Relaxed structures from a DFT study of an adatom of O on free-standing monolayer arsenene (buckled honeycomb)

They can include metastable forms and reference structures, such as a clean host or a free molecule. Learned potentials proposed many of the starting structures, and made any amorphous part.

A slab (As72O, charge -1, net moment 1 μB), relaxed in HSE06:
73
Lattice="21.3954 0 0 -10.6977 18.5289 0 0 0 17" pbc="T T F"
As 5.212 15.359 6.923
As 17.824 6.136 7.046
As -1.783 9.25 6.964
As 1.8 9.252 7.012
As 16.03 9.255 7
As 3.588 12.345 7.031
As -3.58 12.36 6.964
As 0.01 12.358 6.961
As -1.787 15.461 7.005
As 1.789 15.462 7.024
As 7.117 0.015 7.102
As 10.7 0.014 7.082
As 14.314 0.03 7.15
As 8.912 3.097 7.137
As 12.487 3.085 7.142
As 0.01 6.138 7.059
As 3.573 6.158 7.111
As 7.137 6.172 7.146
As 10.692 6.175 7.139
As 14.253 6.162 7.083
As 5.363 9.26 7.098
As 12.461 9.264 7.091
As 14.224 12.366 7.053
As -5.38 15.467 7.058
As 3.529 0.008 7.199
As 16.053 3.049 7.18
As 19.616 3.016 7.178
As 1.772 3.054 7.2
As 5.341 3.085 7.162
As 8.915 9.273 7.158
As 7.184 12.379 7.164
As 10.667 12.376 7.194
As 12.419 15.478 7.182
As 7.175 18.487 7.449
As 10.65 18.503 7.409
As 8.9 15.497 7.453
As -3.559 10.297 8.32
As -0.008 10.299 8.324
As -1.783 13.375 8.322
As -1.786 7.216 8.364
As 1.767 7.22 8.415
As 16.059 7.217 8.393
As 3.546 10.291 8.41
As 14.282 10.296 8.398
As -5.34 13.375 8.367
As 1.78 13.383 8.351
As 5.334 13.436 8.412
As 3.604 16.432 8.404
As -3.561 16.45 8.408
As -0.013 16.457 8.398
As 5.357 1.019 8.513
As 8.916 1.016 8.464
As 12.477 1.008 8.479
As -0.023 4.135 8.5
As 3.562 4.129 8.518
As 7.133 4.116 8.51
As 10.701 4.114 8.5
As 14.267 4.136 8.491
As 17.847 4.129 8.483
As 5.338 7.212 8.477
As 8.916 7.207 8.51
As 12.498 7.213 8.462
As 7.111 10.301 8.497
As 10.718 10.286 8.505
As 12.501 13.393 8.492
As -7.129 16.443 8.501
As 1.808 1.045 8.636
As 16.012 1.052 8.626
As 8.917 13.343 8.638
As 19.618 1.063 8.791
As 10.73 16.461 8.793
As 7.472 16.669 9.209
O 8.738 17.403 10.077

A slab (As72O, charge -2), relaxed in r2SCAN+rVV10:
73
Lattice="21.371 0 0 -10.6855 18.5078 0 0 0 17" pbc="T T F"
As -1.78 9.253 7.033
As -3.574 12.365 7.048
As -8.89 15.435 6.995
As 5.333 15.443 7.037
As 0.012 6.137 7.124
As 17.797 6.135 7.124
As 1.799 9.24 7.08
As 5.344 9.242 7.145
As 12.464 9.238 7.132
As 16.012 9.236 7.067
As 3.604 12.348 7.084
As 14.206 12.343 7.057
As 0.016 12.365 7.059
As 7.142 12.366 7.14
As 10.662 12.363 7.123
As -5.359 15.483 7.142
As 3.572 6.139 7.2
As 14.237 6.136 7.199
As 8.903 9.244 7.177
As -1.779 15.467 7.184
As 1.798 15.482 7.166
As 3.523 0.017 7.281
As 7.123 0.001 7.295
As 10.687 0.001 7.307
As 14.282 0.015 7.305
As 1.77 3.036 7.297
As 16.036 3.033 7.308
As 19.588 3.047 7.257
As 5.345 3.063 7.311
As 8.904 3.073 7.327
As 12.464 3.061 7.321
As 7.129 6.144 7.255
As 10.679 6.142 7.255
As 8.905 15.481 7.396
As 7.176 18.449 7.516
As 10.63 18.451 7.505
As -1.782 7.219 8.431
As -3.563 10.291 8.39
As -0.003 10.29 8.399
As 14.267 10.287 8.447
As -1.784 13.345 8.442
As -5.372 13.367 8.414
As 1.806 13.366 8.437
As 5.349 13.448 8.431
As 12.463 13.45 8.4
As 1.762 7.216 8.487
As 16.047 7.218 8.482
As 3.543 10.287 8.465
As 7.107 10.306 8.503
As 10.705 10.308 8.492
As -7.219 16.38 8.486
As 3.65 16.382 8.518
As -0.021 4.148 8.578
As 3.546 4.124 8.626
As 14.262 4.127 8.634
As 17.83 4.148 8.582
As 5.329 7.219 8.558
As 8.905 7.221 8.591
As 12.479 7.221 8.553
As 8.909 13.322 8.566
As -3.568 16.409 8.585
As 0 16.409 8.598
As 1.793 1.021 8.727
As 5.325 0.993 8.661
As 8.901 1.01 8.681
As 12.479 0.996 8.679
As 16.017 1.022 8.743
As 7.116 4.119 8.668
As 10.689 4.12 8.672
As 19.591 1.126 8.819
As 7.38 16.504 9.056
As 10.43 16.512 9.054
O 8.911 17.062 10.005

A slab (As72O, charge -2), relaxed in r2SCAN+rVV10:
73
Lattice="21.371 0 0 -10.6855 18.5078 0 0 0 17" pbc="T T F"
As 19.567 3.097 6.985
As 0.017 6.124 7.034
As -1.796 9.224 6.999
As 1.81 9.248 7.033
As -3.591 12.339 6.997
As 0.006 12.342 6.983
As 12.444 15.419 7.022
As -5.369 15.459 7.031
As -1.772 15.453 7.03
As 3.531 0.008 7.113
As 7.138 0.017 7.113
As 1.77 3.049 7.112
As 17.759 6.123 7.123
As 3.577 6.175 7.116
As 15.983 9.234 7.146
As 14.18 12.33 7.125
As 3.605 12.35 7.104
As 1.811 15.457 7.105
As 10.713 0.032 7.186
As 5.354 3.095 7.162
As 5.379 9.262 7.188
As 14.3 0.02 7.308
As 16.032 3.041 7.291
As 8.927 3.108 7.251
As 12.486 3.102 7.319
As 7.152 6.18 7.252
As 10.694 6.178 7.331
As 14.244 6.168 7.291
As 8.925 9.266 7.32
As 12.46 9.255 7.293
As 7.163 12.373 7.308
As 10.651 12.365 7.296
As 5.381 15.448 7.268
As 10.636 18.479 7.393
As 8.924 15.498 7.522
As 7.206 18.491 7.528
As -0.011 10.279 8.341
As -1.788 13.361 8.34
As -0.072 4.067 8.388
As -1.767 7.176 8.381
As 1.764 7.217 8.421
As -3.539 10.295 8.387
As -5.348 13.391 8.381
As 1.757 13.354 8.398
As -7.184 16.418 8.397
As -3.555 16.431 8.416
As 5.334 1.003 8.477
As 8.892 1.004 8.541
As 3.528 4.119 8.477
As 17.922 4.074 8.481
As 5.311 7.198 8.543
As 3.53 10.291 8.458
As 12.488 13.484 8.495
As -0.011 16.424 8.457
As 12.462 1.01 8.63
As 1.826 1.051 8.553
As 7.102 4.102 8.585
As 16.068 7.227 8.565
As 7.101 10.288 8.631
As 14.287 10.315 8.563
As 5.297 13.366 8.579
As 3.537 16.416 8.58
As 16.03 1.047 8.744
As 10.683 4.106 8.672
As 14.288 4.121 8.669
As 8.895 7.201 8.673
As 12.487 7.21 8.677
As 10.71 10.314 8.671
As 8.916 13.357 8.744
As 7.042 16.403 8.838
As 10.529 16.635 9.045
As 19.684 0.766 9.075
O 9.284 17.694 10.017

A slab (As72O, charge -2), relaxed in r2SCAN+rVV10:
73
Lattice="21.371 0 0 -10.6855 18.5078 0 0 0 17" pbc="T T F"
As 5.168 15.323 6.825
As -1.768 9.246 7.115
As 16.015 9.246 7.128
As -3.56 12.351 7.118
As 0.038 12.359 7.115
As 14.297 0.028 7.224
As 0.011 6.113 7.225
As 14.231 6.15 7.207
As 17.81 6.133 7.174
As 1.802 9.22 7.187
As 12.443 9.247 7.208
As 3.622 12.326 7.152
As 7.175 12.368 7.225
As 14.218 12.357 7.179
As -5.384 15.458 7.231
As -1.799 15.455 7.192
As 1.799 15.479 7.152
As 7.11 0.014 7.33
As 16.041 3.049 7.277
As 19.599 3 7.316
As 8.887 3.087 7.348
As 12.456 3.07 7.286
As 3.569 6.147 7.325
As 7.119 6.15 7.346
As 10.666 6.156 7.298
As 5.337 9.245 7.26
As 8.888 9.251 7.286
As 10.665 12.365 7.28
As 12.399 15.472 7.322
As -0.009 18.505 7.264
As 3.533 0.012 7.408
As 1.778 3.05 7.405
As 5.334 3.078 7.401
As 8.881 15.494 7.518
As 7.175 18.446 7.516
As 10.644 18.482 7.567
As 5.352 13.509 8.424
As 3.688 16.386 8.424
As -1.788 7.21 8.511
As 16.036 7.206 8.517
As -3.557 10.282 8.463
As 0.001 10.299 8.482
As 14.26 10.283 8.519
As -5.333 13.351 8.517
As -1.763 13.354 8.485
As 1.828 13.392 8.473
As 12.491 0.984 8.613
As 14.258 4.12 8.608
As 17.821 4.119 8.602
As 1.743 7.207 8.603
As 12.486 7.207 8.594
As 3.531 10.269 8.58
As 7.098 10.323 8.611
As 10.698 10.284 8.61
As 12.48 13.372 8.607
As -3.571 16.412 8.609
As -0.025 16.428 8.584
As 5.352 1.008 8.747
As 8.928 1.005 8.679
As 16.004 1.033 8.693
As -0.048 4.119 8.671
As 3.549 4.129 8.744
As 7.13 4.115 8.739
As 10.7 4.107 8.676
As 5.335 7.227 8.674
As 8.908 7.21 8.675
As 8.899 13.34 8.696
As -7.14 16.405 8.676
As 1.792 1.033 8.831
As 19.567 1.033 8.926
As 10.679 16.43 8.932
As 7.413 16.615 9.252
O 8.674 17.344 10.175

A slab (As72O, charge -2), relaxed in HSE06:
73
Lattice="21.3954 0 0 -10.6977 18.5289 0 0 0 17" pbc="T T F"
As -1.784 9.267 6.96
As 1.807 9.25 7.013
As 16.023 9.252 7.022
As -3.587 12.387 6.996
As 0.019 12.387 6.988
As 3.621 12.369 7.046
As -8.904 15.462 7.045
As 5.343 15.463 7.03
As 0.015 6.138 7.074
As 17.815 6.139 7.074
As 5.359 9.257 7.117
As 12.473 9.258 7.127
As 14.209 12.369 7.063
As -5.376 15.511 7.141
As -1.784 15.492 7.133
As 1.809 15.511 7.125
As 19.614 3.045 7.25
As 3.581 6.143 7.164
As 14.25 6.145 7.166
As 7.14 6.155 7.234
As 10.691 6.156 7.235
As 8.917 9.264 7.178
As 7.159 12.389 7.155
As 10.675 12.39 7.163
As 3.525 0.016 7.307
As 7.128 0.006 7.28
As 10.7 0.007 7.272
As 14.306 0.017 7.292
As 1.774 3.032 7.295
As 16.057 3.034 7.288
As 5.351 3.065 7.3
As 8.915 3.081 7.303
As 12.479 3.067 7.293
As 8.917 15.504 7.448
As 7.191 18.469 7.542
As 10.641 18.468 7.55
As -3.561 10.305 8.323
As -0.002 10.306 8.316
As -1.782 7.235 8.362
As 1.761 7.232 8.425
As 16.07 7.231 8.429
As 3.538 10.299 8.41
As 14.293 10.297 8.424
As -5.367 13.383 8.391
As -1.781 13.36 8.372
As 1.804 13.383 8.375
As 5.345 13.465 8.42
As 12.485 13.465 8.437
As 17.85 4.166 8.548
As 5.332 7.23 8.522
As 12.498 7.228 8.526
As 7.11 10.316 8.494
As 10.719 10.316 8.501
As -7.212 16.401 8.515
As -0.001 16.426 8.544
As 3.648 16.401 8.497
As 8.917 1.014 8.649
As 12.492 1.001 8.646
As 3.552 4.138 8.603
As 7.127 4.128 8.642
As 10.704 4.127 8.64
As 14.279 4.136 8.599
As -0.02 4.167 8.55
As 8.915 7.228 8.572
As 8.914 13.333 8.602
As -3.559 16.426 8.554
As 1.8 1.034 8.747
As 5.341 1.002 8.658
As 16.029 1.033 8.735
As 19.611 1.145 8.833
As 7.397 16.541 9.097
As 10.427 16.542 9.106
O 8.91 17.094 10.04

A slab (As72O, charge -2), relaxed in HSE06:
73
Lattice="21.3954 0 0 -10.6977 18.5289 0 0 0 17" pbc="T T F"
As 5.173 15.339 6.841
As -1.771 9.256 7.027
As -3.567 12.368 7.026
As 0.045 12.379 7.033
As 17.831 6.132 7.117
As 1.806 9.232 7.108
As 16.029 9.255 7.051
As 3.637 12.348 7.115
As 14.225 12.377 7.116
As -1.8 15.477 7.106
As 1.814 15.506 7.114
As 10.697 0.001 7.208
As 14.323 0.025 7.223
As 12.476 3.071 7.244
As 0.011 6.115 7.159
As 10.68 6.167 7.239
As 14.248 6.154 7.153
As 5.349 9.264 7.21
As 8.897 9.27 7.244
As 12.453 9.263 7.153
As 7.182 12.392 7.223
As -5.397 15.482 7.157
As 7.119 0.019 7.254
As 16.063 3.047 7.259
As 19.621 2.993 7.301
As 5.34 3.084 7.332
As 8.901 3.093 7.281
As 3.575 6.157 7.256
As 7.129 6.163 7.282
As 10.67 12.388 7.259
As 12.402 15.496 7.299
As 3.532 0.015 7.355
As 1.778 3.053 7.356
As 8.893 15.518 7.53
As 7.188 18.472 7.53
As 10.654 18.504 7.557
As -1.787 7.225 8.432
As 16.057 7.22 8.446
As -3.56 10.298 8.368
As -0.003 10.314 8.389
As 14.281 10.297 8.446
As -5.334 13.37 8.43
As -1.768 13.371 8.388
As 1.823 13.406 8.412
As 5.348 13.511 8.425
As 3.677 16.406 8.424
As 1.745 7.219 8.522
As 12.501 7.218 8.53
As 3.525 10.277 8.514
As -3.574 16.431 8.52
As -0.036 16.444 8.513
As 8.935 1.009 8.603
As 12.496 0.991 8.575
As -0.041 4.134 8.621
As 10.709 4.116 8.612
As 14.271 4.132 8.565
As 17.844 4.135 8.567
As 5.341 7.233 8.605
As 8.918 7.217 8.613
As 7.106 10.327 8.576
As 10.714 10.294 8.565
As 12.503 13.387 8.566
As -7.139 16.427 8.619
As 5.364 1.012 8.672
As 16.019 1.044 8.692
As 3.559 4.139 8.674
As 7.138 4.121 8.663
As 8.913 13.352 8.692
As 1.806 1.043 8.789
As 19.6 1.039 8.926
As 10.699 16.456 8.925
As 7.444 16.651 9.258
O 8.71 17.382 10.159

A slab (As72O), relaxed in HSE06:
73
Lattice="21.3954 0 0 -10.6977 18.5289 0 0 0 17" pbc="T T F"
As -1.784 3.247 7.145
As -10.56 18.448 7.145
As 6.993 18.449 7.145
As 3.598 -0.001 7.327
As 14.231 -0.001 7.328
As 1.798 3.097 7.286
As 16.03 3.097 7.288
As -3.582 6.204 7.328
As 0.015 6.204 7.326
As -8.898 15.412 7.328
As 5.332 15.413 7.327
As 8.914 15.422 7.287
As 7.139 0 7.389
As 10.689 0 7.389
As 5.359 3.088 7.373
As 8.915 3.087 7.401
As 12.47 3.089 7.375
As 3.571 6.184 7.371
As 7.134 6.177 7.398
As 10.695 6.177 7.4
As 14.257 6.184 7.375
As -5.354 9.27 7.39
As -1.784 9.276 7.373
As 1.787 9.271 7.386
As 5.349 9.264 7.399
As 8.915 9.261 7.399
As 12.48 9.264 7.402
As -7.128 12.345 7.39
As 3.562 12.345 7.387
As 7.127 12.343 7.372
As 10.702 12.343 7.374
As -3.566 12.353 7.395
As -0.002 12.353 7.393
As -5.339 15.434 7.375
As -1.783 15.439 7.394
As 1.772 15.434 7.374
As 19.612 1.029 8.219
As 1.767 1.022 8.634
As 16.062 1.022 8.635
As -0.014 4.108 8.634
As 17.843 4.107 8.636
As 7.133 16.486 8.634
As 10.695 16.486 8.635
As 5.344 1.028 8.735
As 12.485 1.027 8.736
As 3.547 4.107 8.709
As 14.281 4.106 8.712
As -1.783 7.195 8.703
As 1.78 7.202 8.733
As 16.05 7.202 8.737
As 5.35 13.385 8.734
As 8.914 13.402 8.71
As 12.479 13.386 8.736
As -7.141 16.475 8.704
As 3.574 16.474 8.703
As 8.914 1.026 8.763
As 7.126 4.116 8.759
As 10.702 4.116 8.761
As 5.345 7.201 8.758
As 8.914 7.205 8.767
As 12.483 7.201 8.761
As -3.564 10.29 8.753
As -0.002 10.29 8.751
As 3.563 10.294 8.76
As 7.133 10.298 8.758
As 10.695 10.298 8.76
As 14.265 10.294 8.764
As -5.351 13.385 8.754
As -1.783 13.381 8.76
As 1.784 13.384 8.751
As -3.57 16.469 8.753
As 0.003 16.469 8.753
O 19.613 1.028 9.855

A slab (As72O, charge -1, net moment 1 μB), relaxed in HSE06:
73
Lattice="21.3954 0 0 -10.6977 18.5289 0 0 0 17" pbc="T T F"
As -1.782 9.241 6.946
As -3.577 12.364 6.923
As 0.01 12.362 6.931
As 5.204 15.375 6.913
As 1.798 9.244 6.993
As 16.031 9.245 6.974
As 3.585 12.35 6.996
As 14.226 12.37 6.995
As -5.375 15.482 7.044
As -1.785 15.475 7.009
As 1.786 15.476 7.031
As 10.701 0.026 7.143
As 0.009 6.13 7.088
As 3.571 6.15 7.135
As 17.823 6.127 7.079
As 14.253 6.151 7.115
As 5.361 9.252 7.069
As 8.913 9.263 7.119
As 12.462 9.253 7.054
As 7.179 12.382 7.109
As 10.666 12.379 7.128
As 3.532 0.021 7.231
As 7.121 0.027 7.151
As 14.31 0.042 7.207
As 19.614 3.02 7.236
As 5.343 3.086 7.218
As 8.913 3.096 7.205
As 12.487 3.085 7.216
As 7.136 6.162 7.168
As 10.692 6.164 7.165
As 12.42 15.493 7.151
As 1.772 3.057 7.251
As 16.05 3.051 7.25
As 8.898 15.508 7.422
As 10.65 18.512 7.431
As 7.17 18.497 7.482
As -3.562 10.304 8.286
As -0.009 10.304 8.297
As -5.344 13.372 8.324
As -1.786 13.369 8.295
As 1.78 13.376 8.329
As -1.786 7.229 8.379
As 1.768 7.233 8.425
As 16.057 7.234 8.405
As 3.548 10.296 8.376
As 7.113 10.309 8.449
As 14.279 10.306 8.351
As 5.337 13.432 8.375
As 12.498 13.39 8.433
As -3.564 16.44 8.422
As -0.014 16.446 8.424
As 3.606 16.422 8.423
As 8.914 1.014 8.53
As 17.849 4.138 8.542
As 5.338 7.227 8.481
As 8.914 7.224 8.512
As 12.496 7.231 8.467
As 10.717 10.297 8.451
As -7.132 16.432 8.494
As 5.354 1.016 8.565
As 12.477 1.006 8.551
As -0.021 4.142 8.551
As 3.56 4.137 8.565
As 7.13 4.127 8.565
As 10.699 4.127 8.562
As 14.267 4.148 8.556
As 8.919 13.339 8.58
As 1.806 1.038 8.674
As 16.015 1.047 8.687
As 19.621 1.055 8.829
As 10.728 16.447 8.779
As 7.475 16.645 9.206
O 8.744 17.355 10.087

A slab (As72O, charge -1, net moment 1 μB), relaxed in HSE06:
73
Lattice="21.3954 0 0 -10.6977 18.5289 0 0 0 17" pbc="T T F"
As 12.516 3.086 7.132
As 10.722 6.191 7.111
As 5.345 9.265 7.141
As 8.932 9.294 7.134
As 3.557 12.335 7.133
As 1.762 15.447 7.142
As 14.272 0.002 7.189
As 8.911 3.075 7.163
As 7.123 6.182 7.163
As 14.31 6.186 7.214
As 12.511 9.302 7.216
As -0.038 12.333 7.215
As 7.144 12.362 7.188
As -0.002 18.519 7.15
As 16.124 3.079 7.329
As 1.748 9.21 7.28
As -5.331 9.27 7.307
As 10.731 12.423 7.342
As -1.851 15.44 7.301
As 5.378 15.458 7.266
As -3.524 6.166 7.408
As 3.55 6.155 7.365
As -1.791 9.216 7.353
As -7.123 12.397 7.418
As -3.61 12.372 7.363
As -3.597 18.524 7.38
As 5.319 3.067 7.47
As 7.168 18.527 7.549
As 0.002 6.055 7.609
As -5.455 15.505 7.636
As 8.936 15.475 7.563
As -1.7 2.986 7.789
As -8.958 15.566 7.82
As 3.497 0.058 7.988
As 1.811 3.002 7.971
As 10.657 18.5 8.369
As 12.469 1.032 8.505
As 10.723 4.127 8.468
As 8.936 7.223 8.471
As 12.478 7.204 8.517
As 3.579 10.307 8.526
As 7.128 10.281 8.502
As 5.32 13.34 8.533
As 1.783 13.378 8.502
As 0.021 16.479 8.541
As 3.517 16.467 8.539
As 8.975 1.055 8.571
As 14.253 4.12 8.562
As 7.215 4.163 8.593
As 5.401 7.251 8.563
As 0.015 10.32 8.64
As 10.697 10.283 8.569
As 15.952 1.033 8.694
As 16.033 7.206 8.663
As -3.57 10.287 8.697
As 14.256 10.28 8.664
As 8.866 13.296 8.701
As -1.753 13.377 8.651
As 17.774 4.135 8.833
As -1.809 7.234 8.819
As 1.83 7.24 8.769
As -5.338 13.341 8.833
As 7.033 16.416 8.817
As -3.513 16.496 8.793
As 5.555 1.094 8.942
As 3.719 4.268 8.929
As 12.473 13.314 8.851
As 19.31 1.038 9.247
As -0.009 4.145 9.193
As -7.113 16.451 9.225
As 10.552 16.215 9.267
As 2.371 1.378 9.758
O 0.826 0.498 9.889

A slab (As72O, charge -2), relaxed in HSE06:
73
Lattice="21.3954 0 0 -10.6977 18.5289 0 0 0 17" pbc="T T F"
As -1.782 3.703 7.225
As -10.163 18.221 7.225
As 6.595 18.219 7.223
As 19.611 1.028 7.677
As 1.842 3.122 7.771
As 15.988 3.121 7.77
As 8.915 15.373 7.769
As 3.661 -0.002 7.994
As -3.612 6.258 7.992
As 0.046 6.258 7.992
As -8.866 15.359 7.993
As 5.3 15.359 7.99
As 3.47 18.527 7.992
As 5.388 3.086 8.22
As 12.441 3.086 8.219
As 3.585 6.21 8.218
As 14.245 6.21 8.22
As -1.784 9.291 8.212
As 7.111 12.319 8.217
As 10.718 12.319 8.219
As -5.326 15.427 8.214
As 1.759 15.427 8.211
As 7.154 0.014 8.284
As 10.674 0.014 8.283
As 1.806 9.276 8.28
As 16.022 9.276 8.284
As 3.566 12.325 8.28
As 14.262 12.325 8.285
As -3.567 12.352 8.306
As -0.002 12.352 8.304
As -1.784 15.44 8.306
As 8.915 3.089 8.372
As 7.154 6.188 8.384
As 10.676 6.189 8.386
As 8.915 9.238 8.384
As 5.35 9.263 8.368
As 12.479 9.263 8.372
As 1.641 0.967 8.98
As 16.188 0.965 8.979
As -0.124 4.026 8.98
As 17.955 4.025 8.979
As 7.147 16.623 8.978
As 10.681 16.624 8.979
O 19.61 1.026 9.335
As 14.38 4.049 9.407
As 3.45 4.051 9.407
As -1.783 7.128 9.403
As 8.914 13.516 9.406
As -7.199 16.508 9.405
As 3.632 16.508 9.402
As 5.322 1.019 9.558
As 12.507 1.018 9.557
As 1.76 7.188 9.555
As 16.069 7.186 9.557
As -3.556 10.266 9.626
As -0.01 10.266 9.624
As -5.367 13.403 9.627
As 1.801 13.403 9.623
As 5.352 13.409 9.554
As 12.475 13.411 9.558
As -3.595 16.474 9.627
As 0.028 16.474 9.625
As 8.914 1.006 9.691
As 7.089 4.097 9.697
As 10.741 4.097 9.697
As 5.31 7.178 9.695
As 12.52 7.178 9.697
As 3.545 10.305 9.686
As 7.135 10.341 9.694
As 10.693 10.341 9.697
As 14.283 10.305 9.691
As -1.783 13.381 9.666
As 8.914 7.205 9.777

A slab (As72O), relaxed in rev-vdW-DF2:
73
Lattice="21.5585 0 0 -10.7793 18.6702 0 0 0 17" pbc="T T F"
As 14.393 0.011 7.142
As 12.616 3.127 7.139
As 10.814 6.244 7.138
As 5.383 9.329 7.108
As 9.017 9.363 7.14
As 3.565 12.43 7.103
As 7.206 12.459 7.143
As 1.768 15.543 7.103
As -0.009 18.667 7.108
As 8.982 3.115 7.156
As 7.189 6.222 7.156
As -0.048 12.419 7.24
As 5.411 15.571 7.181
As 3.578 6.209 7.34
As 14.42 6.236 7.282
As 1.749 9.278 7.275
As 12.611 9.37 7.284
As -1.87 15.545 7.276
As -3.613 18.664 7.341
As 16.242 3.12 7.38
As -5.379 9.342 7.393
As -1.808 9.291 7.41
As -3.638 12.459 7.412
As 10.823 12.506 7.383
As 18 0.005 7.5
As 5.367 3.098 7.453
As -3.552 6.193 7.493
As -7.192 12.498 7.496
As 9.004 15.586 7.501
As -0.007 6.1 7.618
As -5.5 15.614 7.621
As -1.736 3.032 7.821
As -9.021 15.65 7.824
As 3.555 0.055 7.934
As 1.826 3.051 7.932
As 10.752 18.654 8.354
As 12.567 1.029 8.498
As 10.802 4.157 8.514
As 9.001 7.276 8.514
As 3.612 10.378 8.529
As 7.174 10.368 8.499
As 1.806 13.489 8.527
As 5.36 13.454 8.508
As 0.014 16.61 8.53
As 3.552 16.586 8.507
As 9.055 1.055 8.573
As 14.34 4.14 8.642
As 7.275 4.2 8.623
As 5.441 7.314 8.573
As 12.562 7.252 8.612
As 10.755 10.348 8.644
As 16.066 1.005 8.704
As 0.024 10.391 8.701
As 8.903 13.411 8.707
As -1.768 13.495 8.702
As 1.854 7.294 8.794
As 16.142 7.259 8.777
As 14.358 10.349 8.779
As -3.591 10.373 8.796
As 7.075 16.532 8.776
As -3.535 16.629 8.797
As 5.599 1.089 8.934
As 17.898 4.162 8.948
As 3.743 4.305 8.933
As -1.802 7.281 8.906
As -5.374 13.469 8.909
As 12.553 13.419 8.951
As 0.003 4.179 9.237
As -7.158 16.583 9.24
As 19.465 1 9.258
As 10.599 16.357 9.26
As 2.422 1.399 9.728
O 0.854 0.495 9.897

A slab (As162O), relaxed in r2SCAN+rVV10:
163
Lattice="32.0565 0 0 -16.0283 27.7618 0 0 0 17" pbc="T T F"
As 17.812 0.007 6.947
As 10.689 12.34 6.941
As 8.905 15.419 6.923
As 7.119 18.502 6.913
As 5.338 21.592 6.917
As 3.558 24.681 6.929
As 21.393 0.019 7.032
As 12.45 3.079 7.048
As 16.038 3.09 6.964
As 19.625 3.099 7.033
As 14.255 6.172 6.965
As 17.842 6.181 7.011
As 8.886 9.242 7.049
As 12.472 9.256 6.956
As 16.056 9.266 6.987
As 7.105 12.322 7.017
As 14.273 12.355 6.975
As 5.316 15.397 6.984
As 12.492 15.443 6.977
As 3.536 18.487 6.958
As 10.707 18.519 6.983
As 1.753 21.58 6.954
As 8.924 21.609 7.002
As -0.03 24.67 6.975
As 7.145 24.694 7.022
As -1.799 27.759 7.009
As 10.668 6.16 7.063
As 19.63 9.266 7.12
As 17.843 12.358 7.093
As 1.748 15.385 7.119
As 16.062 15.455 7.109
As -0.036 18.483 7.079
As -1.825 21.58 7.092
As -3.615 24.669 7.147
As 23.208 3.103 7.238
As 21.419 6.181 7.177
As 5.316 9.233 7.243
As 3.523 12.294 7.185
As 21.4 12.348 7.237
As 19.613 15.452 7.247
As -3.599 18.495 7.229
As 14.288 18.549 7.161
As 12.499 21.613 7.211
As -5.373 27.756 7.214
As 24.963 0.026 7.261
As 8.869 3.074 7.292
As 7.093 6.147 7.3
As 23.192 9.252 7.303
As -0.022 12.286 7.35
As -8.9 15.434 7.325
As -5.355 15.41 7.326
As -1.807 15.39 7.25
As 17.833 18.557 7.341
As -5.396 21.597 7.296
As 10.728 24.708 7.275
As 24.987 6.164 7.426
As -7.107 12.327 7.354
As -3.56 12.299 7.405
As -10.692 18.544 7.408
As -7.152 18.523 7.357
As -7.2 24.683 7.429
As -5.313 9.225 7.481
As 1.744 9.185 7.487
As -8.955 21.636 7.507
As 16.067 21.658 7.504
As 7.098 0.001 7.558
As 26.786 3.091 7.578
As 3.544 6.151 7.593
As -1.769 9.187 7.581
As -12.478 21.656 7.617
As 28.526 0.01 7.686
As 5.313 3.071 7.704
As -3.515 6.129 7.699
As 14.267 24.708 7.657
As -10.791 24.746 7.802
As 0.004 6.047 7.865
As -1.721 3.014 8.046
As -14.281 24.77 7.994
As 3.532 0.062 8.172
As 1.817 3.03 8.196
As 16.042 1.03 8.333
As 16.029 7.201 8.347
As 10.709 10.302 8.339
As 14.249 10.288 8.331
As 8.919 13.382 8.319
As 12.465 13.369 8.322
As 10.67 16.442 8.318
As 7.127 16.454 8.296
As 5.34 19.533 8.286
As 8.881 19.517 8.319
As 3.557 22.617 8.29
As 7.093 22.6 8.336
As 1.78 25.703 8.308
As 5.313 25.689 8.349
As 19.568 1.016 8.364
As 14.272 4.124 8.35
As 17.804 4.111 8.362
As 12.494 7.216 8.352
As 17.792 10.278 8.428
As 5.369 13.386 8.421
As 16.011 13.358 8.419
As 14.224 16.434 8.44
As 3.578 16.466 8.381
As 1.794 19.545 8.357
As 0.016 22.627 8.367
As -1.757 25.716 8.402
As 12.52 1.043 8.45
As 23.089 1.002 8.536
As 10.748 4.142 8.491
As 21.338 4.101 8.511
As 8.962 7.238 8.493
As 19.567 7.193 8.466
As 7.168 10.323 8.463
As 0.02 16.471 8.516
As -1.758 19.548 8.499
As 12.418 19.495 8.474
As -3.529 22.631 8.544
As 10.626 22.571 8.514
As 8.834 25.671 8.538
As 21.343 10.277 8.587
As 1.809 13.395 8.586
As 19.567 13.355 8.558
As 17.784 16.426 8.597
As -3.547 16.465 8.64
As -5.296 25.724 8.623
As 16.009 27.751 8.552
As 9.009 1.054 8.713
As 23.112 7.193 8.67
As 5.423 7.273 8.737
As 3.607 10.315 8.666
As -5.347 13.376 8.736
As -1.767 13.392 8.708
As 23.134 13.363 8.677
As 21.357 16.433 8.698
As -7.123 16.451 8.709
As -5.32 19.54 8.666
As 15.987 19.491 8.696
As 24.871 4.098 8.779
As 7.237 4.176 8.788
As 24.907 10.288 8.753
As -8.898 19.524 8.798
As 19.575 19.496 8.826
As 14.151 22.528 8.803
As -7.084 22.622 8.787
As 26.587 0.983 8.858
As 26.671 7.207 8.909
As -3.57 10.3 8.865
As 0.024 10.32 8.852
As 12.342 25.627 8.905
As 1.843 7.245 9.021
As -10.667 22.592 9.02
As -8.834 25.729 8.967
As 28.414 4.123 9.142
As -1.793 7.228 9.097
As 17.781 22.541 9.068
As 5.564 1.074 9.154
As 3.718 4.275 9.175
As 29.975 0.979 9.43
As 15.843 25.458 9.4
As -12.439 25.674 9.413
As -0.006 4.144 9.462
As 2.39 1.367 9.956
O 0.842 0.472 10.087
